Relaxed crystal structures

GeTe2 (I-42d), relaxed in HSEsol:
{"group": "I-42d", "cell": {"a": 6.183, "c": 10.513}, "sites": [["Ge", "4a", 0, 0, 0], ["Te", "8d", 0.2561, 0.25, 0.125]]}

SnSe2 (I-42d), relaxed in HSE06+D3:
{"group": "I-42d", "cell": {"a": 5.65, "c": 10.835}, "sites": [["Sn", "4a", 0, 0, 0], ["Se", "8d", 0.2828, 0.25, 0.125]]}
